Relaxed structures from a DFT study of these cases:
- an O vacancy with added H near the interface of amorphous HfO2 on amorphous In2O3
- an O vacancy near the interface of amorphous HfO2 on amorphous In2O3

They can include metastable forms and reference structures, such as a clean host or a free molecule. Learned potentials proposed many of the starting structures, and made any amorphous part.

A periodic cell (HHf40In52O158, charge -1), relaxed in r2SCAN:
251
Lattice="11 0 0 0 11 0 0 0 26.2338" pbc="T T T"
O 9.484 7.102 0.234
Hf 7.685 8.108 0.221
O 5.796 9.453 0.227
Hf 5.572 5.47 0.32
O 10.976 4.534 0.377
O 3.872 6.433 0.465
O 0.998 0.817 0.588
In 1.786 5.659 0.578
In 9.792 0.216 0.69
O 7.693 0.822 0.737
O 2.686 3.669 0.997
O 2.75 9.681 1.1
In 5.697 0.324 1.41
In 0.709 2.891 1.429
In 4.261 8.271 1.399
O 3.75 1.269 1.617
O 6.441 7.145 1.567
O 8.644 9.311 1.635
O 9.821 1.997 1.939
In 10.73 8.306 1.89
O 1.54 7.239 2.025
In 7.873 2.954 2.083
O 5.584 4.575 2.083
In 2.08 0.147 2.47
O 6.1 1.992 2.643
In 4.196 3.061 2.714
O 0.968 4.739 2.867
O 8.232 4.879 2.854
O 0.178 10.148 3.018
O 5.57 10.154 3.212
O 1.287 1.945 3.295
In 7.48 9.286 3.329
In 6.43 5.982 3.441
O 4.283 7.46 3.368
In 10.102 5.332 3.586
In 2.364 6.444 3.749
O 10.069 7.454 3.725
In 10.193 1.523 3.995
O 3.506 4.523 4.139
O 8.189 2.214 4.171
O 7.135 7.642 4.435
O 2.648 10.59 4.498
In 6.322 1.013 4.627
In 1.606 3.596 4.618
O 4.338 2.02 4.664
In 4.224 9.063 4.81
O 10.452 3.499 4.878
O 7.94 10.577 4.876
In 0.751 9.593 5.007
O 2.236 8.072 5.202
O 6.392 5.035 5.405
O 1.332 5.609 5.512
In 8.916 7.577 5.573
O 10.679 0.488 5.706
In 8.218 3.661 5.705
O 9.191 5.552 5.653
In 4.773 3.724 5.846
O 5.079 10.683 6.139
In 3.192 0.872 6.153
O 6.641 2.412 6.327
O 1.826 2.575 6.423
O 10.337 8.895 6.473
O 4.586 7.92 6.623
In 8.953 10.55 6.688
In 10.813 4.907 6.827
In 2.643 6.759 6.907
O 7.56 7.931 7.136
O 4.136 5.208 7.217
In 5.981 6.354 7.163
In 0.307 1.634 7.535
O 4.177 2.329 7.511
O 9.681 3.194 7.543
O 1.866 10.931 7.636
In 5.665 9.38 7.857
In 5.99 1.419 8.022
O 1.503 5.017 8.106
O 7.385 10.784 8.12
O 10.1 0.153 8.413
O 1.582 7.726 8.403
O 9.834 6.029 8.464
In 0.429 9.425 8.531
In 2.946 3.645 8.553
O 7.221 5.165 8.591
In 8.188 7.271 9.049
O 5.948 7.708 9.105
O 4.685 10.934 9.073
O 1.483 2.184 9.373
In 9.031 4.02 9.409
In 0.646 6.217 9.542
In 2.681 0.391 9.637
O 9.626 8.833 9.616
O 6.461 2.321 9.816
In 8.623 10.89 10.007
O 4.044 4.377 10.104
In 6.071 4.394 10.185
O 1.391 9.966 10.43
O 10.733 4.555 10.529
O 9.398 1.915 10.61
O 6.671 10.038 10.925
In 5.507 0.819 11.012
In 0.408 2.662 11.178
O 7.955 7.368 11.169
In 5.706 8.026 11.17
O 7.943 4.31 11.279
O 3.62 7.443 11.296
O 3.53 1.189 11.422
O 0.637 7.079 11.404
O 5.804 5.896 11.706
In 9.8 8.258 11.683
In 2.057 8.636 11.89
O 1.984 4.204 11.983
In 3.738 5.42 11.955
O 9.081 10.266 12.046
In 8.344 2.585 12.409
O 6.777 1.213 12.58
In 0.251 5.343 12.679
In 7.705 5.897 12.699
O 0.941 1.442 12.881
O 10.289 3.551 13.014
In 2.975 2.433 13.078
O 4.612 3.706 13.129
O 5.878 8.674 13.223
O 0.227 8.975 13.195
In 7.237 10.261 13.187
O 9.585 6.737 13.28
In 10.455 10.89 13.467
O 3.129 9.136 13.605
O 9.23 1.496 14.056
O 7.312 3.557 14.161
O 4.051 6.123 14.154
O 1.663 3.749 14.532
O 0.889 6.338 14.47
O 6.815 6.083 14.564
O 3.64 1.119 14.652
Hf 0.131 2.562 14.716
Hf 4.568 8.149 14.726
Hf 5.508 4.38 14.764
O 8.905 9.276 14.777
Hf 10.491 7.816 14.911
In 2.26 10.499 14.905
O 6.92 0.313 15.171
O 0.467 0.491 15.263
Hf 2.479 5.537 15.427
Hf 7.953 2.223 15.597
O 9.707 3.596 15.71
O 1.105 8.747 15.656
O 3.721 3.963 15.929
O 6.212 8.442 15.889
O 3.955 9.8 16.032
Hf 4.999 0.64 16.122
O 5.931 2.632 16.211
O 9.314 6.514 16.212
O 3.333 7.233 16.305
Hf 7.216 6.871 16.432
Hf 8.172 10.109 16.534
O 9.119 0.895 16.639
O 5.762 5.425 16.689
O 0.901 2.357 16.825
O 10.187 9.678 17.191
Hf 9.399 4.729 17.294
O 1.755 5.097 17.297
Hf 2.179 8.488 17.328
Hf 0.044 0.628 17.52
Hf 2.642 3.201 17.463
O 8.024 3.251 17.482
O 6.284 10.731 17.516
O 3.732 1.237 17.618
O 1.761 10.475 17.595
O 7.977 8.382 17.738
Hf 6.248 4.033 17.977
O 0.624 7.437 18.114
O 7.682 5.643 18.253
O 4.401 3.504 18.507
O 10.605 4.438 18.786
Hf 9.96 8.596 18.885
O 8.464 10.361 18.939
O 9.968 1.59 19.062
Hf 6.586 9.63 19.117
Hf 3.041 0.133 19.17
O 3.06 8.996 19.172
O 1.354 1.292 19.279
Hf 1.205 5.758 19.325
O 5.831 7.78 19.287
O 2.091 3.754 19.509
O 3.137 6.189 19.606
O 8.991 7.206 19.959
O 4.943 10.554 19.95
Hf 0.214 2.863 20.117
O 6.122 4.442 20.077
Hf 7.113 6.376 20.221
O 10.64 9.896 20.248
Hf 8.86 0.635 20.473
Hf 4.069 3.609 20.472
Hf 4.007 7.663 20.452
O 7.146 1.776 20.617
O 0.443 7.347 20.58
O 3.74 1.633 20.657
H 1.209 0.222 20.756
O 7.138 10.216 21.09
O 0.295 4.853 21.161
O 8.412 5.085 21.279
O 1.881 10.728 21.277
O 9.562 2.479 21.378
Hf 5.573 0.715 21.543
O 5.443 6.668 21.476
Hf 9.864 6.461 21.828
Hf 0.825 8.934 21.751
Hf 7.399 3.467 21.851
O 3.151 4.624 21.938
O 1.081 2.402 22.003
O 7.76 7.557 22.024
O 2.772 8.051 22.009
O 5.316 2.818 22.158
O 9.31 0.087 22.385
O 9.988 8.47 22.608
O 4.183 10.922 22.749
Hf 2.45 1.078 22.947
Hf 8.004 9.536 22.89
Hf 1.291 4.418 22.997
O 0.682 6.476 23.116
O 6.419 4.783 23.155
Hf 10.19 1.769 23.324
Hf 6.419 6.807 23.373
O 6.738 0.293 23.525
O 8.165 2.733 23.519
Hf 4.403 4.377 23.587
O 6.103 8.827 23.622
O 1.128 9.022 23.82
O 0.79 0.592 23.901
O 2.958 2.814 23.854
O 9.256 6.232 23.878
O 4.506 6.423 23.911
O 10.718 3.649 23.98
Hf 2.591 7.288 24.009
O 2.474 5.207 24.467
Hf 5 10.286 24.567
Hf 10.439 7.849 24.681
O 8.545 8.966 24.78
O 3.119 0.433 24.917
O 3.478 8.906 24.903
O 9.339 1.103 25.05
Hf 7.406 1.751 25.141
In 9.367 4.753 25.361
O 6.885 6.518 25.37
O 4.966 3.876 25.471
O 5.457 1.121 25.598
O 1.227 7.3 25.579
Hf 1.733 10.092 25.575
In 3.551 2.251 25.921
O 7.797 3.582 26.178
O 10.838 9.464 26.222

A periodic cell (HHf40In52O158, charge +1), relaxed in r2SCAN:
251
Lattice="11 0 0 0 11 0 0 0 26.2338" pbc="T T T"
O 10.837 9.478 0.008
Hf 7.693 8.11 0.213
Hf 5.649 5.411 0.32
O 9.496 7.134 0.268
O 5.785 9.446 0.284
O 10.957 4.551 0.402
In 1.809 5.642 0.497
O 3.928 6.371 0.472
O 0.997 0.816 0.611
In 9.781 0.224 0.678
O 7.673 0.893 0.773
O 2.677 3.663 1.015
O 2.73 9.662 1.13
In 4.222 8.236 1.321
In 5.676 0.322 1.43
In 0.705 2.895 1.433
O 3.731 1.26 1.632
O 6.528 7.091 1.585
O 8.635 9.365 1.63
O 9.842 1.991 1.943
In 10.737 8.294 1.866
O 1.536 7.188 2.008
In 7.859 2.865 2.064
O 5.57 4.563 2.113
In 2.07 0.14 2.478
O 6.057 1.988 2.683
In 4.17 3.054 2.721
O 0.933 4.704 2.895
O 0.189 10.117 3.054
O 8.156 4.689 3.171
O 1.291 1.933 3.318
O 4.296 7.45 3.336
In 7.494 9.254 3.315
O 5.597 10.173 3.267
In 6.301 6.027 3.454
In 10.099 5.344 3.591
In 2.355 6.408 3.725
O 9.992 7.446 3.68
In 10.224 1.479 3.994
O 8.195 2.011 4.123
O 3.472 4.523 4.147
O 7.1 7.642 4.447
O 2.658 10.564 4.52
In 6.302 0.953 4.632
In 1.564 3.586 4.641
O 4.3 2.02 4.676
In 4.239 9.047 4.801
O 10.385 3.465 4.889
O 7.907 10.455 4.944
In 0.77 9.573 5.026
O 2.245 8.032 5.175
In 8.11 3.737 5.344
O 6.304 5.088 5.404
O 1.263 5.6 5.5
In 8.882 7.572 5.571
O 10.704 0.463 5.72
O 9.172 5.553 5.669
In 4.742 3.722 5.846
O 5.082 10.698 6.144
In 3.19 0.87 6.161
O 6.646 2.462 6.245
O 1.822 2.56 6.429
O 10.335 8.865 6.446
O 4.581 7.939 6.62
In 8.982 10.543 6.691
In 10.758 4.851 6.84
In 2.605 6.729 6.888
O 4.109 5.22 7.209
In 5.952 6.364 7.201
O 7.559 7.929 7.152
O 4.186 2.347 7.506
In 0.323 1.617 7.571
O 9.788 3.142 7.645
O 1.879 10.915 7.637
In 5.689 9.397 7.855
In 6.024 1.459 7.967
O 1.497 5.005 8.083
O 7.398 10.817 8.084
O 10.114 0.116 8.419
O 1.559 7.706 8.376
O 9.824 6.002 8.471
In 2.939 3.644 8.57
O 7.2 5.185 8.597
In 0.438 9.408 8.559
O 4.71 10.963 9.03
In 8.189 7.245 9.055
O 5.931 7.72 9.095
O 1.514 2.163 9.382
In 9.038 3.984 9.42
In 0.642 6.19 9.536
In 2.711 0.375 9.641
O 9.628 8.814 9.61
O 6.493 2.331 9.769
In 8.629 10.879 10.014
O 4.055 4.388 10.092
In 6.077 4.39 10.196
O 1.428 9.945 10.417
O 10.745 4.536 10.528
O 9.409 1.895 10.606
O 6.701 10.042 10.86
In 5.541 0.821 10.975
In 0.422 2.653 11.186
O 7.955 7.356 11.161
In 5.718 8.022 11.169
O 7.952 4.297 11.262
O 3.628 7.441 11.286
O 3.57 1.192 11.396
O 0.638 7.071 11.382
O 5.816 5.894 11.701
In 9.798 8.247 11.685
In 2.06 8.617 11.908
O 1.999 4.2 11.961
In 3.748 5.422 11.962
O 9.091 10.259 12.039
In 8.366 2.582 12.414
O 6.801 1.205 12.543
In 0.267 5.334 12.677
In 7.715 5.879 12.703
O 0.962 1.433 12.871
O 10.3 3.544 13
In 2.991 2.43 13.072
O 4.623 3.709 13.113
O 5.88 8.705 13.192
O 0.234 8.966 13.175
In 7.256 10.27 13.202
O 9.59 6.725 13.267
In 10.453 10.873 13.49
O 3.135 9.144 13.603
O 9.242 1.496 14.053
O 7.323 3.567 14.138
O 4.059 6.131 14.144
O 0.903 6.351 14.447
O 1.665 3.762 14.512
O 3.652 1.126 14.64
O 6.816 6.093 14.556
Hf 0.143 2.564 14.716
Hf 4.58 8.164 14.724
Hf 5.514 4.386 14.759
O 8.93 9.304 14.757
Hf 10.498 7.81 14.904
In 2.273 10.509 14.914
O 6.929 0.329 15.158
O 0.477 0.498 15.259
Hf 2.488 5.548 15.422
Hf 7.965 2.239 15.595
O 1.098 8.754 15.647
O 9.715 3.606 15.699
O 3.723 3.972 15.916
O 6.245 8.464 15.856
O 3.979 9.813 16.019
Hf 5.01 0.654 16.117
O 5.942 2.65 16.197
O 9.317 6.523 16.199
O 3.337 7.254 16.29
Hf 7.224 6.881 16.427
Hf 8.177 10.119 16.531
O 9.122 0.907 16.639
O 5.768 5.437 16.681
O 0.904 2.367 16.82
O 10.188 9.695 17.196
Hf 9.409 4.737 17.29
O 1.76 5.111 17.292
Hf 2.17 8.494 17.324
Hf 0.045 0.639 17.524
Hf 2.646 3.214 17.458
O 8.031 3.265 17.476
O 6.297 10.744 17.51
O 3.737 1.254 17.607
O 1.771 10.488 17.572
O 7.981 8.393 17.736
Hf 6.254 4.047 17.974
O 0.62 7.444 18.114
O 7.689 5.655 18.248
O 4.401 3.531 18.5
O 10.606 4.446 18.79
Hf 9.958 8.608 18.886
O 8.466 10.367 18.956
O 9.965 1.6 19.072
Hf 6.586 9.645 19.118
Hf 3.04 0.146 19.153
O 3.05 9.003 19.165
O 1.351 1.294 19.279
Hf 1.204 5.765 19.324
O 5.832 7.794 19.282
O 2.087 3.759 19.51
O 3.141 6.181 19.618
O 4.936 10.565 19.941
O 8.994 7.217 19.968
Hf 0.21 2.871 20.122
O 6.127 4.454 20.077
Hf 7.117 6.388 20.213
O 10.648 9.903 20.249
Hf 4.006 7.673 20.439
Hf 8.853 0.649 20.482
Hf 4.064 3.638 20.464
O 3.755 1.655 20.634
O 7.142 1.794 20.632
O 0.447 7.35 20.585
H 1.222 0.242 20.756
O 7.122 10.236 21.107
O 0.289 4.858 21.173
O 8.404 5.103 21.293
O 1.886 10.746 21.287
O 9.554 2.493 21.396
Hf 5.552 0.741 21.519
O 5.443 6.678 21.468
Hf 0.826 8.948 21.741
Hf 9.866 6.473 21.828
Hf 7.395 3.487 21.86
O 1.073 2.403 22.015
O 3.141 4.629 21.955
O 7.76 7.574 22.038
O 2.779 8.073 22.004
O 5.308 2.84 22.164
O 9.309 0.098 22.394
O 9.993 8.478 22.614
O 4.194 10.949 22.767
Hf 8.007 9.543 22.895
Hf 2.433 1.081 22.963
Hf 1.29 4.425 22.999
O 0.692 6.488 23.124
O 6.414 4.796 23.177
Hf 10.186 1.775 23.328
Hf 6.394 6.824 23.358
O 6.755 0.315 23.575
O 8.168 2.788 23.557
Hf 4.402 4.377 23.589
O 6.109 8.844 23.65
O 1.136 9.04 23.818
O 0.778 0.603 23.929
O 2.95 2.817 23.87
O 9.28 6.237 23.9
O 4.483 6.428 23.887
O 10.733 3.643 24.003
Hf 2.591 7.303 23.988
O 2.457 5.216 24.498
Hf 4.997 10.301 24.57
Hf 10.444 7.855 24.677
O 8.565 8.982 24.79
O 3.111 0.426 24.933
O 3.489 8.897 24.939
O 9.313 1.126 25.067
Hf 7.38 1.757 25.126
In 9.368 4.718 25.333
O 6.875 6.549 25.36
O 4.967 3.852 25.475
O 5.443 1.114 25.629
O 1.242 7.34 25.587
Hf 1.728 10.083 25.58
In 3.537 2.246 25.925
O 7.749 3.654 26.228

A periodic cell (HHf40In52O158, charge +1), relaxed in r2SCAN:
251
Lattice="11 0 0 0 11 0 0 0 26.2338" pbc="T T T"
O 10.87 9.494 0.014
Hf 7.706 8.139 0.223
O 5.816 9.476 0.246
Hf 5.569 5.507 0.349
O 9.51 7.142 0.258
O 0.005 4.573 0.4
O 3.881 6.479 0.51
In 9.831 0.241 0.645
O 1.054 0.842 0.57
In 1.803 5.713 0.595
O 7.734 0.868 0.747
O 2.726 3.701 1.013
O 2.78 9.697 1.1
In 5.734 0.347 1.406
In 0.765 2.921 1.428
In 4.294 8.307 1.435
O 3.784 1.281 1.617
O 6.485 7.188 1.635
O 8.657 9.333 1.67
O 9.9 1.996 1.897
In 10.721 8.335 1.912
In 7.929 2.882 2.058
O 5.57 4.617 2.117
O 1.52 7.271 2.08
In 2.118 0.157 2.46
O 6.105 2.026 2.643
In 4.191 3.077 2.728
O 1.013 4.77 2.896
O 8.265 4.765 2.967
O 0.194 10.193 3.065
O 5.624 10.164 3.222
O 1.368 1.962 3.292
In 7.489 9.187 3.349
O 4.246 7.508 3.4
In 6.511 5.935 3.461
In 10.147 5.338 3.621
In 2.352 6.448 3.799
O 10.041 7.463 3.753
In 10.28 1.438 3.926
O 8.243 2.026 4.104
O 3.499 4.516 4.191
O 7.166 7.575 4.505
O 2.673 10.562 4.501
In 6.338 0.955 4.581
O 4.352 1.997 4.66
In 1.574 3.611 4.669
O 10.431 3.427 4.769
In 4.226 9.046 4.863
O 7.901 10.452 4.936
In 0.786 9.59 5.041
O 2.235 8.05 5.289
O 6.422 4.994 5.416
In 8.299 3.571 5.561
O 1.272 5.593 5.567
O 10.708 0.468 5.695
O 9.223 5.486 5.668
In 8.962 7.516 5.662
In 4.798 3.708 5.833
In 3.199 0.863 6.142
O 6.687 2.373 6.244
O 5.091 10.673 6.165
O 1.832 2.548 6.439
O 10.364 8.894 6.475
O 4.615 7.899 6.643
In 8.987 10.546 6.672
In 10.762 4.939 7.009
In 2.627 6.728 6.998
O 4.18 5.188 7.246
In 6.021 6.327 7.152
O 7.579 7.885 7.188
O 9.633 3.104 7.428
In 0.328 1.581 7.534
O 4.206 2.322 7.477
O 1.879 10.882 7.61
In 5.997 1.353 7.9
In 5.719 9.316 7.883
O 1.569 5.014 8.132
O 7.399 10.749 8.084
O 10.08 6.459 8.291
O 10.119 0.102 8.399
In 2.965 3.601 8.549
O 7.287 5.131 8.589
O 1.697 7.694 8.578
In 0.379 9.275 8.578
O 4.705 10.931 9.024
In 8.27 7.159 9.085
O 5.945 7.626 9.113
In 8.702 3.488 9.343
O 1.504 2.152 9.361
In 2.661 0.332 9.606
O 6.628 2.363 9.624
In 0.699 6.067 9.7
O 9.566 8.851 9.687
O 10.452 4.364 9.989
In 8.622 10.796 9.994
O 4.047 4.175 10.186
In 6.038 4.468 10.175
O 1.342 9.975 10.449
O 9.335 1.796 10.629
In 5.577 0.802 10.885
O 6.681 9.993 10.86
In 0.358 2.871 11.081
O 7.926 7.295 11.183
In 5.683 7.988 11.166
O 3.597 1.119 11.344
O 7.84 4.254 11.294
O 3.576 7.423 11.253
O 0.47 7.141 11.443
O 1.678 4.708 11.537
O 5.739 5.882 11.735
In 9.698 8.259 11.798
In 2.004 8.595 11.864
In 3.658 5.408 11.95
O 9.047 10.278 12.057
In 8.287 2.577 12.42
O 6.734 1.186 12.519
O 0.964 1.587 12.737
In 7.676 5.85 12.738
O 10.235 3.666 12.874
In 0.222 5.496 12.923
In 3.038 2.24 13.032
O 4.459 3.696 13.119
O 5.842 8.662 13.194
In 7.209 10.24 13.2
O 0.21 9.039 13.286
In 10.515 10.996 13.301
O 9.508 6.785 13.401
O 3.124 9.072 13.559
O 9.275 1.56 14.013
O 7.223 3.518 14.156
O 1.61 3.919 14.233
O 3.983 6.086 14.153
O 3.66 1.015 14.593
Hf 0.128 2.652 14.603
O 6.717 6.043 14.576
O 0.787 6.433 14.715
Hf 4.54 8.097 14.708
O 8.752 9.28 14.687
Hf 5.409 4.336 14.789
In 2.253 10.43 14.841
O 6.904 0.351 15.134
O 0.505 0.543 15.13
Hf 10.451 8.02 15.101
Hf 2.436 5.519 15.495
Hf 7.948 2.226 15.596
O 9.692 3.645 15.647
O 1.204 8.812 15.713
O 3.596 3.873 15.934
O 6.183 8.439 15.857
Hf 4.977 0.613 16.128
O 3.894 9.762 16.065
O 5.907 2.614 16.228
O 9.244 6.547 16.268
O 3.352 7.185 16.328
Hf 7.157 6.847 16.439
Hf 8.102 10.08 16.471
O 9.132 0.849 16.59
O 0.889 2.432 16.622
O 5.705 5.369 16.7
O 10.085 9.442 16.927
Hf 9.396 4.747 17.279
O 1.719 5.067 17.348
Hf 0.078 0.731 17.385
Hf 2.272 8.503 17.376
O 8.036 3.245 17.459
O 6.278 10.737 17.483
O 3.714 1.192 17.585
Hf 2.567 3.157 17.611
O 7.872 8.386 17.753
O 1.596 10.44 17.78
Hf 6.236 3.993 17.988
O 0.653 7.494 18.136
O 7.649 5.624 18.245
O 4.392 3.447 18.545
O 10.6 4.442 18.788
Hf 9.921 8.628 18.808
O 8.512 10.369 18.861
O 10.091 1.543 19.042
O 1.519 1.634 18.981
Hf 6.594 9.669 19.11
Hf 3.009 0.197 19.206
O 3.183 9.061 19.177
Hf 1.191 5.809 19.349
O 5.84 7.833 19.344
O 3.127 6.274 19.541
O 2.119 3.889 19.616
O 9.042 7.208 19.914
O 4.981 10.707 19.909
Hf 0.245 2.911 20.122
O 6.127 4.452 20.079
Hf 7.133 6.394 20.202
O 10.613 9.905 20.236
Hf 8.93 0.618 20.441
Hf 4.088 3.649 20.514
Hf 4.028 7.659 20.472
O 7.198 1.792 20.604
O 0.483 7.366 20.646
O 3.678 1.683 20.756
O 7.185 10.236 21.06
O 0.274 4.885 21.187
O 9.592 2.478 21.344
O 8.417 5.114 21.277
O 2.105 10.623 21.276
Hf 5.625 0.764 21.541
O 5.466 6.644 21.488
H 2.926 10.19 21.609
Hf 0.771 8.998 21.73
Hf 7.423 3.486 21.84
Hf 9.87 6.485 21.84
O 1.104 2.439 21.99
O 3.181 4.694 21.972
O 7.78 7.58 21.997
O 2.788 8.095 22.016
O 5.354 2.837 22.163
O 9.342 0.097 22.369
O 9.982 8.491 22.627
O 4.215 10.915 22.727
Hf 2.492 1.159 22.922
Hf 8.025 9.553 22.883
Hf 1.309 4.463 23.016
O 6.448 4.79 23.189
O 0.659 6.479 23.178
Hf 10.222 1.783 23.29
Hf 6.468 6.811 23.376
O 6.758 0.32 23.5
O 8.207 2.755 23.504
Hf 4.428 4.429 23.618
O 6.141 8.842 23.628
O 0.832 0.607 23.841
O 1.127 9.041 23.819
O 2.98 2.864 23.871
O 9.225 6.258 23.893
O 4.543 6.463 23.94
O 10.752 3.652 23.994
Hf 2.61 7.328 24.007
O 2.496 5.253 24.491
Hf 5.03 10.306 24.559
Hf 10.46 7.868 24.694
O 8.57 9.003 24.794
O 3.155 0.47 24.896
O 3.502 8.944 24.893
O 9.362 1.103 25.017
Hf 7.442 1.775 25.119
In 9.408 4.753 25.349
O 6.88 6.56 25.408
O 4.985 3.91 25.506
O 5.499 1.139 25.594
O 1.264 7.359 25.602
Hf 1.767 10.118 25.557
In 3.582 2.269 25.928
O 7.851 3.584 26.181

A periodic cell (HHf40In52O158, charge -1), relaxed in r2SCAN:
251
Lattice="11 0 0 0 11 0 0 0 26.2338" pbc="T T T"
Hf 5.558 5.558 0.224
O 9.605 7.184 0.248
Hf 7.794 8.185 0.184
O 5.899 9.53 0.239
O 0.041 4.599 0.367
In 1.846 5.731 0.511
In 9.914 0.282 0.641
O 1.11 0.871 0.599
O 3.895 6.518 0.595
O 7.772 0.901 0.809
O 2.744 3.705 1.01
O 2.841 9.689 1.121
In 5.745 0.393 1.387
In 0.789 2.954 1.429
In 4.405 8.351 1.436
O 3.799 1.304 1.608
O 6.521 7.31 1.647
O 8.718 9.363 1.661
O 9.937 2.041 1.909
In 10.747 8.341 1.872
In 7.947 2.896 2.019
O 5.598 4.671 2.027
O 1.496 7.226 2.07
In 2.148 0.172 2.445
O 6.11 2.073 2.653
In 4.218 3.127 2.665
O 0.99 4.74 2.908
O 0.223 10.194 3.047
O 8.23 4.711 3.127
O 5.621 10.179 3.202
O 1.378 1.961 3.318
In 7.486 9.182 3.29
In 6.432 5.991 3.418
O 4.291 7.494 3.414
In 10.155 5.372 3.626
O 10.035 7.487 3.743
In 2.377 6.442 3.759
In 10.302 1.462 3.927
O 8.258 1.98 4.08
O 3.507 4.534 4.158
O 7.151 7.595 4.488
O 2.68 10.559 4.506
In 6.338 0.957 4.557
O 4.336 2.011 4.641
In 1.584 3.612 4.663
O 10.425 3.447 4.819
In 4.232 9.05 4.854
O 7.878 10.416 4.931
In 0.78 9.577 5.009
O 2.234 8.043 5.257
In 8.237 3.643 5.401
O 6.372 5.041 5.393
O 1.27 5.595 5.553
In 8.932 7.547 5.639
O 10.718 0.468 5.69
O 9.203 5.519 5.673
In 4.785 3.716 5.81
In 3.195 0.874 6.129
O 6.687 2.411 6.203
O 5.096 10.694 6.162
O 1.834 2.561 6.448
O 10.358 8.898 6.465
O 4.597 7.92 6.645
In 8.987 10.565 6.647
In 10.737 4.91 6.972
In 2.598 6.725 6.971
In 5.994 6.339 7.147
O 4.151 5.195 7.229
O 7.561 7.891 7.187
In 0.316 1.592 7.535
O 4.211 2.338 7.466
O 9.654 3.092 7.47
O 1.878 10.899 7.617
In 6.006 1.374 7.866
In 5.715 9.333 7.879
O 1.534 5 8.125
O 7.398 10.767 8.068
O 10.052 6.419 8.288
O 10.111 0.098 8.394
In 2.949 3.604 8.534
O 7.262 5.138 8.591
O 1.669 7.688 8.552
In 0.373 9.286 8.566
O 4.696 10.955 9.01
In 8.256 7.153 9.072
O 5.916 7.635 9.103
O 1.49 2.158 9.37
In 8.705 3.498 9.351
In 2.652 0.341 9.614
O 6.617 2.366 9.608
In 0.669 6.063 9.682
O 9.558 8.845 9.676
In 8.61 10.795 9.989
O 10.422 4.386 10.078
O 4.026 4.183 10.175
In 6.019 4.459 10.168
O 1.345 9.963 10.44
O 9.319 1.793 10.636
O 6.659 9.991 10.832
In 5.563 0.807 10.869
In 0.346 2.853 11.104
O 7.903 7.29 11.166
In 5.656 7.99 11.155
O 7.807 4.239 11.308
O 3.55 7.419 11.262
O 3.585 1.124 11.357
O 0.457 7.13 11.43
O 1.674 4.682 11.562
O 5.717 5.884 11.716
In 9.679 8.249 11.786
In 1.981 8.591 11.882
In 3.644 5.398 11.969
O 9.019 10.265 12.051
In 8.272 2.57 12.446
O 6.72 1.175 12.503
O 0.936 1.554 12.75
In 7.641 5.852 12.729
O 10.212 3.643 12.897
In 0.193 5.474 12.904
In 3.012 2.229 13.071
O 4.447 3.68 13.128
O 5.816 8.653 13.179
In 7.178 10.239 13.215
O 0.187 9.018 13.27
In 10.472 10.968 13.33
O 9.482 6.77 13.378
O 3.101 9.079 13.577
O 9.242 1.535 14.035
O 3.961 6.077 14.149
O 7.189 3.475 14.181
O 1.597 3.864 14.243
O 3.635 0.995 14.626
Hf 0.095 2.621 14.633
O 6.697 6.014 14.571
O 0.763 6.397 14.693
Hf 4.511 8.085 14.712
O 8.733 9.276 14.667
Hf 5.39 4.303 14.82
In 2.227 10.418 14.894
O 6.869 0.33 15.141
O 0.466 0.512 15.148
Hf 10.431 7.995 15.095
Hf 2.407 5.482 15.504
Hf 7.904 2.201 15.639
O 9.652 3.618 15.658
O 1.181 8.764 15.703
O 6.176 8.435 15.827
O 3.585 3.846 15.934
O 3.875 9.728 16.099
Hf 4.922 0.614 16.21
O 9.221 6.551 16.239
O 5.871 2.587 16.261
O 3.342 7.157 16.327
Hf 7.137 6.835 16.433
Hf 8.059 10.046 16.466
O 9.081 0.819 16.625
O 0.846 2.403 16.632
O 5.689 5.364 16.71
O 10.048 9.426 16.904
Hf 9.361 4.747 17.28
O 1.689 5.044 17.322
Hf 0.044 0.702 17.428
Hf 2.27 8.483 17.385
O 7.989 3.254 17.482
O 6.287 10.734 17.502
O 3.637 1.199 17.609
Hf 2.574 3.071 17.621
O 1.608 10.412 17.726
O 7.806 8.377 17.771
Hf 6.199 4.028 18.067
O 0.65 7.452 18.112
O 7.657 5.659 18.217
O 4.346 3.53 18.611
O 10.53 4.466 18.802
Hf 9.938 8.611 18.787
O 9.98 1.541 19.039
O 1.39 1.56 18.963
O 8.499 10.304 18.978
Hf 6.545 9.665 19.152
Hf 1.156 5.777 19.326
O 3.056 8.885 19.275
Hf 2.831 0.091 19.35
O 5.791 7.834 19.403
O 1.975 3.825 19.518
O 3.191 6.004 19.633
O 4.858 10.692 19.76
O 9.179 7.126 19.889
Hf 0.154 2.872 20.131
O 6.186 4.6 20.071
O 10.82 9.786 20.073
Hf 7.209 6.453 20.202
Hf 8.72 0.754 20.425
O 7.046 1.933 20.465
O 3.61 1.739 20.576
Hf 3.812 3.924 20.564
Hf 4.026 7.49 20.566
O 0.665 7.286 20.691
O 7.029 10.402 21.093
Hf 5.37 0.966 21.244
O 0.304 4.837 21.196
O 9.404 2.6 21.288
O 2.063 10.717 21.274
O 8.407 5.2 21.373
O 5.59 6.684 21.583
H 2.432 3.411 21.663
Hf 0.957 9.034 21.664
Hf 7.383 3.56 21.81
Hf 9.981 6.511 21.845
O 7.863 7.691 21.936
O 0.831 2.178 21.962
O 5.206 3.028 22.041
O 3.344 5.284 22.138
O 2.9 8.107 22.078
O 9.335 0.132 22.24
O 10.116 8.526 22.577
O 4.417 0.156 22.756
Hf 2.414 1.059 22.85
Hf 8.056 9.6 22.877
Hf 1.422 4.402 22.986
Hf 10.184 1.787 23.263
O 6.515 4.757 23.279
O 0.681 6.438 23.252
O 8.108 2.652 23.445
Hf 6.663 6.794 23.396
Hf 4.488 4.43 23.63
O 6.188 8.783 23.631
O 2.937 2.877 23.792
O 1.235 9.041 23.782
O 7.015 0.136 23.875
O 0.809 0.589 23.911
O 10.74 3.677 23.915
O 9.19 6.313 23.855
Hf 2.741 7.278 23.997
O 4.748 6.407 24.214
Hf 5.122 10.323 24.526
O 2.53 5.237 24.583
Hf 10.562 7.89 24.633
O 8.669 8.977 24.742
O 3.17 0.434 24.851
O 3.604 8.921 24.882
O 9.431 1.183 25.064
Hf 7.467 1.745 25.14
In 9.451 4.775 25.297
O 4.98 3.886 25.533
O 7.038 6.551 25.464
Hf 1.842 10.054 25.534
O 5.487 1.19 25.603
O 1.382 7.457 25.59
In 3.539 2.25 25.876
O 7.915 3.622 26.179
O 10.927 9.524 26.226
